Relaxed structures from a DFT study of the gas-phase reaction HfCl4 + Si(OH)(CH3)(OSiH3)2 → Hf(OSi(CH3)(OSiH3)2)Cl3 + HCl; second reactant: a molecular model of a silanol beside a methyl, surface modeled: a low-k organosilicate

They can include metastable forms and fragments. Learned potentials proposed many of the starting structures.

A free molecule (1 C, 3 Cl, 9 H, 1 Hf, 3 O and 3 Si atoms, singlet), relaxed in ωB97X-D3(BJ):
20
pbc="F F F"
Hf 0.376 -1.439 -1.967
C 0.413 2.819 0.221
H -0.172 3.25 -0.605
H 1.479 3.018 0.034
H 0.125 3.328 1.153
Si 0.107 1.012 0.362
O 0.508 0.217 -1.022
O -1.48 0.708 0.617
Si -2.625 -0.195 -0.121
H -3.055 -1.314 0.746
H -3.776 0.657 -0.497
H -2.053 -0.765 -1.38
O 0.976 0.377 1.579
Si 1.775 -1.018 1.92
H 2.256 -1.63 0.652
H 0.871 -1.968 2.611
H 2.934 -0.696 2.785
Cl -0.814 -1.23 -3.973
Cl -0.394 -3.123 -0.529
Cl 2.55 -2.008 -2.585

The reactants' complex (1 C, 4 Cl, 10 H, 1 Hf, 3 O and 3 Si atoms, singlet), relaxed in ωB97X-D3(BJ):
22
pbc="F F F"
Hf 0.423 0.805 -2.343
Cl 2.691 1.185 -1.684
Cl -1.974 0.55 -2.006
Cl 0.753 -1.172 -3.565
Cl 0.25 2.566 -3.867
C 1.629 0.899 1.854
H 2.532 1.134 1.274
H 1.429 1.721 2.557
H 1.805 -0.017 2.438
Si 0.21 0.669 0.728
O 0.04 1.959 -0.345
H -0.86 2.315 -0.397
O -1.178 0.419 1.496
Si -2.583 -0.456 1.36
H -2.336 -1.637 0.5
H -2.939 -0.896 2.73
H -3.649 0.405 0.806
O 0.472 -0.507 -0.417
Si 0.766 -2.163 -0.327
H -0.296 -2.874 -1.06
H 2.116 -2.428 -0.856
H 0.699 -2.474 1.125
